Relaxed structures: P31c Si3N4(10-10) on P63/mmc MoS2(0001)

2 cells of Si3N4(10-10) on 10 of MoS2(0001), with [0001] along [1-100]; the film is strained by +2.5% and −2.0% in the plane and −0.2% along its normal. The learned potential PET-MAD placed the film on the substrate, for up to three pairs of terminations. DFT then relaxed up to 6 Å on each side of the interface, with the rest of the substrate held and the rest of the film rigid, and the same atoms of each slab alone.

The strained slab of P31c Si3N4(10-10) alone (96 N and 72 Si atoms), relaxed in r2SCAN+rVV10:
168
Lattice="0 5.4989 0 -15.8738 0 0 0 0 32" pbc="T T F"
Si -10.213 0.091 6.564
Si -2.276 0.091 6.564
N -9.887 1.717 6.733
N -1.951 1.717 6.733
N -15.011 2.292 6.865
N -7.074 2.292 6.865
N -9.305 4.334 7.049
N -1.368 4.334 7.049
N -11.829 0.222 7.059
N -3.892 0.222 7.059
Si -8.576 2.724 7.237
Si -0.639 2.724 7.237
N -12.454 3.025 7.411
N -4.517 3.025 7.411
Si -11.389 1.807 7.678
Si -3.452 1.808 7.678
Si -14.054 2.739 8.134
Si -6.117 2.739 8.134
Si -12.329 4.523 8.197
Si -4.391 4.523 8.197
N -13.921 4.408 8.84
N -5.983 4.408 8.84
Si -9.397 4.478 8.864
Si -1.46 4.477 8.864
N -8.651 2.981 9.03
N -0.714 2.981 9.03
N -8.495 0.307 9.366
N -0.558 0.307 9.366
N -11 1.7 9.36
N -3.063 1.701 9.36
N -11.031 4.515 9.37
N -3.094 4.515 9.37
N -13.804 1.577 9.464
N -5.867 1.577 9.464
Si -14.733 0.113 9.771
Si -6.796 0.113 9.771
Si -9.358 1.708 9.897
Si -1.421 1.708 9.897
Si -12.357 1.716 10.418
Si -4.42 1.716 10.418
Si -11.331 4.489 11.053
Si -3.394 4.489 11.053
N -12.245 3.086 11.448
N -4.308 3.086 11.448
N -12.287 0.343 11.458
N -4.35 0.343 11.458
N -14.964 5.328 11.494
N -7.027 5.328 11.494
N -9.252 1.634 11.613
N -1.315 1.634 11.613
N -9.819 4.376 11.925
N -1.882 4.376 11.925
Si -8.623 0.108 12.183
Si -0.686 0.108 12.183
Si -13.601 0.108 12.544
Si -5.664 0.108 12.544
Si -9.63 2.856 12.76
Si -1.693 2.856 12.76
Si -12.593 2.858 13.124
Si -4.656 2.858 13.124
N -13.791 1.629 13.379
N -5.854 1.629 13.379
N -13.244 4.369 13.691
N -5.307 4.369 13.691
N -11.006 2.542 13.77
N -3.069 2.542 13.77
N -8.251 0.343 13.865
N -0.314 0.343 13.865
N -8.329 3.084 13.896
N -0.393 3.084 13.896
Si -15.27 1.743 14.292
Si -7.333 1.743 14.292
Si -8.384 4.487 14.902
Si -0.448 4.487 14.902
Si -13.317 4.497 15.417
Si -5.38 4.497 15.417
Si -10.794 2.878 15.454
Si -2.857 2.878 15.454
N -9.947 4.385 15.686
N -2.01 4.385 15.686
N -12.454 0.349 16.029
N -4.517 0.349 16.029
N -14.963 1.744 16.002
N -7.026 1.744 16.002
N -12.453 3.099 15.975
N -4.516 3.099 15.975
N -14.961 4.493 16.001
N -7.024 4.493 16.001
N -9.946 1.638 16.314
N -2.009 1.638 16.314
Si -10.792 0.13 16.543
Si -2.855 0.13 16.543
Si -13.319 1.748 16.584
Si -5.382 1.748 16.584
Si -8.386 1.739 17.101
Si -0.449 1.739 17.101
Si -15.269 4.494 17.71
Si -7.332 4.494 17.71
N -8.33 0.336 18.107
N -0.393 0.336 18.107
N -8.253 3.095 18.137
N -0.316 3.095 18.137
N -11.007 5.293 18.225
N -3.07 5.293 18.225
N -13.245 1.616 18.309
N -5.308 1.616 18.309
N -13.787 4.376 18.62
N -5.851 4.376 18.62
Si -12.591 0.108 18.878
Si -4.654 0.108 18.878
Si -9.632 0.108 19.239
Si -1.695 0.108 19.239
Si -13.598 2.856 19.455
Si -5.662 2.856 19.455
Si -8.624 2.858 19.819
Si -0.688 2.858 19.819
N -9.822 1.629 20.074
N -1.885 1.629 20.074
N -9.276 4.369 20.386
N -1.339 4.369 20.386
N -14.974 2.542 20.465
N -7.037 2.542 20.465
N -12.29 3.084 20.537
N -4.353 3.084 20.537
N -12.244 0.332 20.552
N -4.307 0.332 20.552
Si -11.329 1.735 20.948
Si -3.393 1.735 20.948
Si -12.361 4.457 21.574
Si -4.424 4.457 21.574
Si -9.366 4.446 22.097
Si -1.429 4.446 22.097
Si -14.74 2.843 22.199
Si -6.803 2.843 22.199
N -13.823 4.319 22.499
N -5.886 4.319 22.499
N -11.034 1.753 22.63
N -3.097 1.753 22.63
N -8.502 3.038 22.615
N -0.566 3.038 22.615
N -11.006 4.442 22.636
N -3.069 4.442 22.636
N -8.652 0.217 22.953
N -0.715 0.217 22.953
N -13.926 1.649 23.141
N -5.99 1.649 23.141
Si -9.399 1.705 23.12
Si -1.462 1.705 23.12
Si -12.339 1.761 23.794
Si -4.402 1.761 23.794
Si -14.066 5.472 23.84
Si -6.13 5.472 23.84
Si -11.403 4.548 24.312
Si -3.466 4.548 24.312
N -12.471 0.262 24.576
N -4.534 0.262 24.576
Si -8.584 5.452 24.754
Si -0.647 5.452 24.754
N -9.32 1.571 24.932
N -1.383 1.571 24.932
N -11.845 2.962 24.935
N -3.908 2.962 24.935
N -15.02 5.016 25.107
N -7.083 5.016 25.107
N -9.904 4.46 25.256
N -1.967 4.46 25.256
Si -10.23 2.829 25.425
Si -2.293 2.829 25.425

The interface (40 Mo, 96 N, 80 S and 72 Si atoms), relaxed in r2SCAN+rVV10:
288
Lattice="0 5.4989 0 -15.8738 0 0 0 0 60.48" pbc="T T F"
S -14.288 0.918 7.897
S -11.113 0.918 7.897
S -7.938 0.918 7.897
S -4.763 0.918 7.897
S -1.589 0.918 7.897
S -12.7 3.667 7.897
S -9.525 3.667 7.897
S -6.351 3.667 7.897
S -3.176 3.667 7.897
S -0.001 3.667 7.897
Mo -12.701 1.833 9.453
Mo -9.527 1.833 9.453
Mo -6.352 1.833 9.453
Mo -3.177 1.833 9.453
Mo -0.002 1.833 9.453
Mo -14.289 4.583 9.453
Mo -11.114 4.583 9.453
Mo -7.939 4.583 9.453
Mo -4.764 4.583 9.453
Mo -1.59 4.583 9.453
S -14.289 0.918 11.008
S -11.114 0.918 11.008
S -7.939 0.918 11.008
S -4.764 0.918 11.008
S -1.589 0.918 11.008
S -12.701 3.668 11.008
S -9.526 3.668 11.008
S -6.352 3.668 11.008
S -3.177 3.668 11.008
S -0.002 3.668 11.008
S -12.699 1.833 14.058
S -9.524 1.833 14.058
S -6.349 1.833 14.058
S -3.175 1.833 14.058
S 0 1.833 14.058
S -14.287 4.582 14.058
S -11.112 4.582 14.058
S -7.937 4.582 14.058
S -4.762 4.582 14.058
S -1.587 4.582 14.058
Mo -14.287 0.916 15.614
Mo -11.112 0.916 15.614
Mo -7.937 0.916 15.614
Mo -4.762 0.916 15.614
Mo -1.587 0.916 15.614
Mo -12.699 3.666 15.614
Mo -9.524 3.666 15.614
Mo -6.349 3.666 15.614
Mo -3.175 3.666 15.614
Mo 0 3.666 15.614
S -12.699 1.833 17.169
S -9.524 1.833 17.169
S -6.349 1.833 17.169
S -3.175 1.833 17.169
S 0 1.833 17.169
S -14.287 4.582 17.169
S -11.112 4.582 17.169
S -7.937 4.582 17.169
S -4.762 4.582 17.169
S -1.587 4.582 17.169
S -14.287 0.916 20.259
S -11.112 0.916 20.259
S -7.937 0.916 20.259
S -4.762 0.916 20.259
S -1.587 0.916 20.259
S -12.699 3.666 20.259
S -9.524 3.666 20.259
S -6.349 3.666 20.259
S -3.175 3.666 20.259
S 0 3.666 20.259
Mo -12.699 1.833 21.815
Mo -9.524 1.833 21.815
Mo -6.349 1.833 21.815
Mo -3.175 1.833 21.815
Mo 0 1.833 21.815
Mo -14.287 4.582 21.815
Mo -11.112 4.582 21.815
Mo -7.937 4.582 21.815
Mo -4.762 4.582 21.815
Mo -1.587 4.582 21.815
S -14.287 0.916 23.371
S -11.112 0.916 23.371
S -7.937 0.916 23.371
S -4.762 0.916 23.371
S -1.587 0.916 23.371
S -12.699 3.666 23.371
S -9.524 3.666 23.371
S -6.349 3.666 23.371
S -3.175 3.666 23.371
S 0 3.666 23.371
S -15.848 1.829 26.382
S -12.681 1.832 26.445
S -6.369 1.827 26.398
S -3.175 1.831 26.357
S -14.26 4.572 26.423
S -7.952 4.578 26.436
S -4.772 4.566 26.376
S -1.574 4.566 26.367
S -9.528 1.834 26.455
S -11.105 4.576 26.459
Mo -4.75 0.906 27.915
Mo -1.589 0.91 27.903
Mo -3.171 3.659 27.925
Mo 0 3.659 27.947
Mo -14.29 0.907 27.969
Mo -11.107 0.91 28.009
Mo -7.929 0.911 27.988
Mo -12.697 3.66 28.009
Mo -9.519 3.663 28.015
Mo -6.339 3.659 27.96
S -12.719 1.811 29.545
S -6.296 1.812 29.488
S -3.163 1.823 29.474
S -0.04 1.816 29.479
S -14.312 4.579 29.538
S -7.902 4.58 29.542
S -4.739 4.587 29.488
S -1.598 4.595 29.468
S -9.509 1.824 29.57
S -11.111 4.581 29.565
N -14.778 2.309 32.232
N -7.092 2.607 32.273
N -12.044 3.227 32.405
N -1.51 3.591 32.419
N -4.328 3.366 32.599
N -9.392 4.536 32.838
Si -13.297 2.345 32.912
Si -5.594 2.477 32.984
Si -0.068 3.157 32.959
Si -8.025 3.607 33.126
Si -10.8 3.505 33.435
Si -2.866 3.458 33.354
Si -9.783 0.368 34.088
N -10.571 1.932 34.349
Si -1.887 0.677 34.468
N -13.359 1.557 34.484
N -5.597 1.573 34.49
N -2.8 2.051 34.529
N -2.807 4.783 34.545
N -10.972 4.751 34.634
N -15.652 3.232 34.696
N -7.795 3.291 34.797
N -8.292 0.48 35.009
N -0.286 0.496 34.967
Si -14.929 1.749 35.214
Si -7.154 1.754 35.263
Si -11.95 1.734 35.518
Si -4.209 1.778 35.551
Si -0.161 4.442 35.839
Si -8.13 4.514 35.927
Si -3.181 4.502 36.208
Si -11.139 4.497 36.279
N -12.238 3.199 36.489
N -4.362 3.271 36.452
N -3.845 0.534 36.746
N -11.75 0.537 36.778
N -1.57 4.225 36.845
N -14.642 1.936 36.911
N -6.726 1.968 36.937
N -9.524 4.208 36.877
N -14.746 4.682 36.983
N -6.822 4.723 37.024
Si -13.73 3.333 37.366
Si -5.826 3.378 37.379
Si -14.799 0.608 37.975
Si -6.87 0.641 38.001
Si -11.805 0.659 38.498
Si -3.868 0.659 38.498
Si -9.283 4.539 38.536
Si -1.346 4.539 38.536
N -8.435 0.547 38.767
N -0.498 0.547 38.767
N -13.449 0.655 39.082
N -5.512 0.655 39.082
N -10.942 2.01 39.11
N -3.005 2.01 39.11
N -13.451 3.405 39.083
N -5.514 3.405 39.083
N -10.941 4.76 39.056
N -3.005 4.76 39.056
N -8.434 3.299 39.395
N -0.497 3.299 39.395
Si -9.28 1.791 39.624
Si -1.344 1.791 39.624
Si -11.807 3.409 39.665
Si -3.87 3.409 39.665
Si -14.811 3.4 40.182
Si -6.874 3.4 40.182
Si -13.758 0.655 40.791
Si -5.821 0.655 40.791
N -14.755 1.996 41.188
N -6.818 1.996 41.188
N -14.678 4.756 41.218
N -6.741 4.756 41.218
N -9.495 1.455 41.306
N -1.558 1.455 41.306
N -11.733 3.277 41.39
N -3.796 3.277 41.39
N -12.275 0.538 41.701
N -4.339 0.538 41.701
Si -11.079 1.769 41.959
Si -3.142 1.769 41.959
Si -8.12 1.769 42.321
Si -0.183 1.769 42.321
Si -12.087 4.517 42.536
Si -4.15 4.517 42.536
Si -15.05 4.519 42.9
Si -7.113 4.519 42.9
N -8.31 3.289 43.155
N -0.373 3.289 43.155
N -15.701 0.53 43.467
N -7.764 0.53 43.467
N -13.462 4.203 43.546
N -5.525 4.203 43.546
N -10.708 2.004 43.641
N -2.771 2.004 43.641
N -10.786 4.745 43.672
N -2.849 4.745 43.672
Si -9.79 3.404 44.068
Si -1.853 3.404 44.068
Si -10.841 0.649 44.678
Si -2.904 0.649 44.678
Si -15.774 0.659 45.193
Si -7.837 0.659 45.193
Si -13.251 4.539 45.23
Si -5.314 4.539 45.23
N -12.403 0.547 45.462
N -4.466 0.547 45.462
N -9.48 0.655 45.777
N -1.544 0.655 45.777
N -14.91 2.01 45.805
N -6.973 2.01 45.805
N -9.483 3.405 45.778
N -1.546 3.405 45.778
N -14.91 4.76 45.751
N -6.973 4.76 45.751
N -12.403 3.299 46.09
N -4.466 3.299 46.09
Si -13.249 1.791 46.319
Si -5.312 1.791 46.319
Si -15.775 3.409 46.36
Si -7.838 3.409 46.36
Si -10.842 3.4 46.877
Si -2.906 3.4 46.877
Si -9.766 0.602 47.492
Si -1.829 0.602 47.492
N -10.775 1.96 47.837
N -2.838 1.96 47.837
N -10.697 4.714 47.946
N -2.76 4.714 47.946
N -13.487 1.467 47.982
N -5.55 1.467 47.982
N -15.742 3.299 48.095
N -7.805 3.299 48.095
N -8.285 0.46 48.381
N -0.348 0.46 48.381
Si -15.111 1.755 48.581
Si -7.174 1.755 48.581
Si -12.081 1.763 48.938
Si -4.144 1.763 48.938
Si -8.043 4.497 49.372
Si -0.106 4.497 49.372
Si -11.071 4.505 49.63
Si -3.134 4.505 49.63
N -12.232 3.229 49.874
N -4.295 3.229 49.874
N -11.753 0.533 50.075
N -3.816 0.533 50.075
N -14.921 1.985 50.222
N -6.984 1.985 50.222
N -9.495 4.388 50.412
N -1.558 4.388 50.412
N -14.578 4.665 50.533
N -6.641 4.665 50.533
Si -13.752 3.112 50.761
Si -5.815 3.112 50.761
Si -14.779 0.752 51.434
Si -6.842 0.752 51.434
Si -11.96 0.882 51.739
Si -4.023 0.882 51.739
Si -9.46 5.274 51.942
Si -1.523 5.274 51.942
N -13.355 1.773 52.04
N -5.418 1.773 52.04
N -8.133 0.559 52.431
N -0.196 0.559 52.431
N -10.953 0.005 52.647
N -3.016 0.005 52.647

The strained slab of P31c Si3N4(10-10) alone (96 N and 72 Si atoms), relaxed in r2SCAN+rVV10:
168
Lattice="0 5.4989 0 -15.8738 0 0 0 0 33.6" pbc="T T F"
N -14.908 2.763 6.58
N -6.971 2.762 6.579
N -12.085 3.259 6.769
N -4.148 3.258 6.769
N -9.396 4.501 7.198
N -1.459 4.502 7.198
Si -13.423 2.523 7.286
Si -5.486 2.523 7.286
Si -7.993 3.618 7.486
Si -0.057 3.618 7.486
Si -10.816 3.486 7.791
Si -2.879 3.486 7.791
Si -9.785 0.346 8.457
Si -1.849 0.346 8.457
N -10.61 1.9 8.691
N -2.673 1.9 8.691
N -13.466 1.631 8.806
N -5.529 1.631 8.806
N -10.974 4.728 8.999
N -3.037 4.729 8.999
N -15.733 3.255 9.147
N -7.796 3.255 9.146
N -8.258 0.454 9.337
N -0.321 0.454 9.338
Si -15.039 1.734 9.6
Si -7.102 1.735 9.6
Si -12.014 1.724 9.85
Si -4.078 1.724 9.85
Si -8.122 4.485 10.284
Si -0.185 4.485 10.284
Si -11.152 4.486 10.645
Si -3.215 4.486 10.645
N -12.259 3.187 10.842
N -4.323 3.187 10.842
N -11.787 0.528 11.13
N -3.85 0.528 11.13
N -9.528 4.215 11.239
N -1.591 4.216 11.239
N -14.661 1.929 11.283
N -6.724 1.929 11.282
N -14.749 4.681 11.386
N -6.812 4.681 11.386
Si -13.742 3.323 11.737
Si -5.806 3.323 11.737
Si -14.805 0.611 12.359
Si -6.868 0.611 12.359
Si -11.81 0.655 12.868
Si -3.873 0.655 12.868
Si -9.287 4.536 12.905
Si -1.35 4.536 12.905
N -8.439 0.544 13.136
N -0.502 0.544 13.136
N -10.946 4.757 13.425
N -3.009 4.757 13.425
N -13.453 0.652 13.452
N -5.516 0.652 13.452
N -10.946 2.007 13.48
N -3.009 2.007 13.48
N -13.456 3.402 13.453
N -5.519 3.402 13.453
N -8.439 3.296 13.765
N -0.502 3.296 13.765
Si -9.285 1.788 13.993
Si -1.348 1.788 13.993
Si -11.811 3.406 14.034
Si -3.874 3.406 14.034
Si -14.815 3.397 14.552
Si -6.878 3.397 14.552
Si -13.762 0.652 15.161
Si -5.825 0.652 15.161
N -14.759 1.993 15.558
N -6.822 1.993 15.558
N -14.682 4.753 15.588
N -6.745 4.753 15.588
N -9.499 1.452 15.676
N -1.562 1.452 15.676
N -11.737 3.273 15.76
N -3.8 3.273 15.76
N -12.28 0.535 16.071
N -4.343 0.535 16.071
Si -11.084 1.766 16.328
Si -3.147 1.766 16.328
Si -8.125 1.766 16.69
Si -0.188 1.766 16.69
Si -12.091 4.514 16.906
Si -4.154 4.514 16.906
Si -15.054 4.516 17.27
Si -7.117 4.516 17.27
N -8.315 3.286 17.525
N -0.378 3.286 17.525
N -15.705 0.527 17.836
N -7.768 0.527 17.836
N -13.466 4.199 17.916
N -5.529 4.199 17.916
N -10.712 2.001 18.011
N -2.775 2.001 18.011
N -10.79 4.742 18.042
N -2.853 4.742 18.042
Si -9.794 3.401 18.438
Si -1.857 3.401 18.438
Si -10.845 0.646 19.048
Si -2.909 0.646 19.048
Si -15.778 0.655 19.563
Si -7.841 0.655 19.563
Si -13.255 4.536 19.6
Si -5.318 4.536 19.6
N -12.408 0.544 19.831
N -4.471 0.544 19.831
N -9.485 0.652 20.147
N -1.548 0.652 20.147
N -9.487 3.402 20.148
N -1.55 3.402 20.148
N -14.914 4.757 20.12
N -6.977 4.757 20.12
N -14.915 2.007 20.175
N -6.978 2.007 20.175
N -12.407 3.296 20.46
N -4.47 3.296 20.46
Si -13.253 1.788 20.688
Si -5.316 1.788 20.688
Si -15.78 3.406 20.729
Si -7.843 3.406 20.729
Si -10.847 3.397 21.247
Si -2.91 3.397 21.247
Si -9.771 0.599 21.862
Si -1.834 0.599 21.862
N -10.78 1.957 22.207
N -2.843 1.957 22.207
N -10.701 4.711 22.316
N -2.764 4.711 22.316
N -13.491 1.463 22.352
N -5.554 1.463 22.352
N -15.747 3.295 22.465
N -7.81 3.295 22.465
N -8.289 0.457 22.751
N -0.352 0.457 22.751
Si -15.115 1.752 22.95
Si -7.178 1.752 22.95
Si -12.085 1.76 23.308
Si -4.148 1.76 23.308
Si -8.047 4.494 23.742
Si -0.11 4.494 23.742
Si -11.075 4.502 23.999
Si -3.138 4.502 23.999
N -12.237 3.226 24.244
N -4.3 3.226 24.244
N -11.757 0.53 24.445
N -3.82 0.53 24.445
N -14.925 1.982 24.592
N -6.988 1.982 24.592
N -9.499 4.384 24.782
N -1.562 4.384 24.782
N -14.582 4.662 24.903
N -6.646 4.662 24.903
Si -13.757 3.109 25.131
Si -5.82 3.109 25.131
Si -14.783 0.749 25.804
Si -6.846 0.749 25.804
Si -11.964 0.879 26.109
Si -4.027 0.879 26.109
Si -9.465 5.271 26.312
Si -1.528 5.271 26.312
N -13.359 1.77 26.41
N -5.423 1.77 26.41
N -8.137 0.556 26.801
N -0.2 0.556 26.801
N -10.957 0.002 27.016
N -3.02 0.002 27.016
